Relaxed structures: Ba0.5Pb0.5ZrO3/LaAl0.25Sc0.75O3 on Ba0.5Pb0.5Hf0.5Ti0.5O3(001)

Each layer is strained to the substrate's lattice, and an alloy is one ordered cell. In a superlattice, the layers' middles were held while the interfaces relaxed.

Bulk Ba0.5Pb0.5ZrO3, strained in its (001) plane, started from a⁻a⁻c⁺ tilts (Ba0.5Pb0.5ZrO3), relaxed in r2SCAN:
{"group": "Cmcm", "cell": {"a": 8.109, "b": 8.109, "c": 8.562}, "sites": [["Ba", "4c", 0, 0.0109, 0.75], ["O", "8e", 0.2075, 0, 0], ["O", "8f", 0, 0.2914, 0.5271], ["O", "8g", 0.2195, 0.2596, 0.25], ["Pb", "4c", 0, 0.4792, 0.25], ["Zr", "8d", 0.25, 0.25, 0]]}

Bulk Ba0.5Pb0.5ZrO3, strained in its (001) plane, started from a⁻a⁻c⁻ tilts (Ba0.5Pb0.5ZrO3), relaxed in r2SCAN:
{"group": "P2/c", "cell": {"a": 5.734, "b": 5.734, "c": 8.56, "beta": 90.25}, "sites": [["Ba", "2f", 0.5, 0.4974, 0.25], ["O", "2e", 0, 0.4688, 0.75], ["O", "2f", 0.5, 0.0128, 0.75], ["O", "4g", 0.2009, 0.2012, 0.008], ["O", "4g", 0.2974, 0.2979, 0.4947], ["Pb", "2e", 0, 0.0209, 0.75], ["Zr", "2c", 0, 0.5, 0], ["Zr", "2d", 0.5, 0, 0]]}

Bulk LaAl0.25Sc0.75O3, strained in its (001) plane, started from a⁻a⁻c⁺ tilts (LaAl0.25Sc0.75O3), relaxed in r2SCAN:
{"group": "P-1", "cell": {"a": 5.734, "b": 5.734, "c": 7.892, "alpha": 90.04, "beta": 90.12, "gamma": 90.0}, "sites": [["Al", "1a", 0, 0, 0], ["La", "2i", 0.0338, 0.5061, 0.7557], ["La", "2i", 0.4614, 0.0058, 0.2444], ["O", "2i", 0.0218, 0.915, 0.2366], ["O", "2i", 0.1989, 0.299, 0.4515], ["O", "2i", 0.2106, 0.2672, 0.045], ["O", "2i", 0.2707, 0.7885, 0.956], ["O", "2i", 0.3, 0.7999, 0.545], ["O", "2i", 0.4721, 0.4087, 0.7513], ["Sc", "1b", 0, 0, 0.5], ["Sc", "1e", 0.5, 0.5, 0], ["Sc", "1h", 0.5, 0.5, 0.5]]}

Bulk LaAl0.25Sc0.75O3, strained in its (001) plane, started from a⁻a⁻c⁻ tilts (LaAl0.25Sc0.75O3), relaxed in r2SCAN:
{"group": "P-1", "cell": {"a": 5.734, "b": 5.734, "c": 7.893, "alpha": 90.04, "beta": 90.12, "gamma": 90.0}, "sites": [["Al", "1a", 0, 0, 0], ["La", "2i", 0.0337, 0.5061, 0.7557], ["La", "2i", 0.4615, 0.0058, 0.2444], ["O", "2i", 0.0218, 0.915, 0.2366], ["O", "2i", 0.199, 0.2989, 0.4514], ["O", "2i", 0.2106, 0.2672, 0.045], ["O", "2i", 0.2707, 0.7885, 0.956], ["O", "2i", 0.2998, 0.7998, 0.545], ["O", "2i", 0.4721, 0.4086, 0.7513], ["Sc", "1b", 0, 0, 0.5], ["Sc", "1e", 0.5, 0.5, 0], ["Sc", "1h", 0.5, 0.5, 0.5]]}

A superlattice of the two layers (3 Al, 5 Ba, 13 La, 72 O, 6 Pb, 10 Sc and 11 Zr atoms), relaxed in r2SCAN:
120
Lattice="5.734 0 0 0 5.734 0 0.0182 -0.1548 49.1885" pbc="T T T"
Zr 5.721 0.048 0.089
Sc 2.923 2.912 0.079
O 4.038 1.15 0.184
O 4.648 3.995 0.243
Ba 2.89 0 2.174
O 2.566 2.926 2.181
Pb 0.075 3.022 2.229
O 0.192 5.571 2.186
O 4.523 1.642 4.173
O 4.053 4.518 4.223
Zr 0.003 -0.007 4.328
Zr 2.841 2.848 4.278
O 1.698 1.135 4.362
O 1.144 4.001 4.478
O 5.639 0.041 6.439
O 3.062 2.825 6.435
Ba 2.855 5.694 6.424
Pb 5.606 2.789 6.462
O 1.153 1.679 8.492
O 1.708 4.536 8.515
O 4.026 1.124 8.606
Zr 2.867 2.83 8.56
O 4.581 3.982 8.629
Zr 5.734 5.697 8.56
Pb 0.12 2.821 10.701
O 2.688 2.821 10.701
O 0.073 5.688 10.701
Ba 2.882 5.688 10.701
O 4.581 1.66 12.772
Zr 2.867 2.812 12.841
O 4.026 4.517 12.795
Zr 5.734 5.679 12.841
O 1.708 1.106 12.886
O 1.153 3.963 12.909
O 3.046 2.802 14.981
Pb 5.614 2.802 14.981
Ba 2.852 5.669 14.981
O 5.661 5.669 14.981
O 1.18 1.614 17.066
Zr 2.866 2.8 17.127
O 1.711 4.494 17.066
Zr 5.735 5.668 17.132
O 4.038 1.088 17.205
O 4.59 3.937 17.156
Pb 0.112 2.94 19.244
Ba 2.876 -0.051 19.304
O 2.665 2.836 19.273
O 0.079 5.456 19.297
O 4.562 1.604 21.116
Zr 2.888 2.786 21.414
Zr 5.71 -0.068 21.481
O 3.93 4.56 21.519
O 1.742 1.015 21.643
O 1.151 3.941 21.55
O 3.164 2.567 23.455
La 2.926 0.004 23.6
O 5.416 -0.028 23.571
Pb 0.011 2.828 23.679
O 1.605 4.473 25.162
O 1.253 1.422 25.301
Sc 2.86 2.75 25.473
Al 0.057 5.625 25.489
O 4.549 4.097 25.73
O 4.203 1.096 25.792
O 0.457 -0.028 27.378
La 5.719 2.537 27.415
La 2.888 5.444 27.406
O 2.377 2.955 27.45
O 4.014 1.023 29.05
O 4.607 3.884 29.097
Sc 2.877 2.76 29.443
Sc 5.731 5.617 29.444
O 1.14 1.618 29.769
O 1.725 4.486 29.836
O 3.392 2.586 31.433
La 2.837 0.076 31.472
La 0.041 2.971 31.463
O 5.252 5.492 31.532
O 1.219 1.431 33.059
O 1.539 4.405 33.05
Sc 2.874 2.745 33.405
Al 5.741 5.612 33.405
O 4.209 1.085 33.761
O 4.529 4.059 33.752
O 0.496 -0.001 35.273
La 5.709 2.52 35.335
La 2.91 5.414 35.333
O 2.352 2.901 35.368
O 4.029 1.011 36.968
O 4.596 3.885 36.996
Sc 2.877 2.737 37.351
Sc 5.744 5.604 37.351
O 1.157 1.589 37.706
O 1.725 4.462 37.734
O 3.402 2.573 39.334
La 2.843 0.059 39.369
La 0.044 2.954 39.368
O 5.258 5.475 39.43
O 1.231 1.415 40.934
O 1.544 4.386 40.931
Sc 2.88 2.73 41.289
Al 0.018 5.6 41.279
O 4.222 1.075 41.638
O 4.532 4.049 41.631
O 0.512 -0.014 43.129
La 5.719 2.514 43.2
O 2.356 2.885 43.245
La 2.932 5.401 43.208
O 4.056 1.015 44.833
O 4.603 3.881 44.832
Sc 2.892 2.74 45.232
Sc 0.037 5.586 45.17
O 1.187 1.562 45.588
O 1.735 4.452 45.585
La 2.867 0.1 47.211
O 3.411 2.588 47.217
La 0.053 2.942 47.233
O 5.268 5.43 47.213
O 1.269 1.484 48.842
O 1.696 4.393 48.833
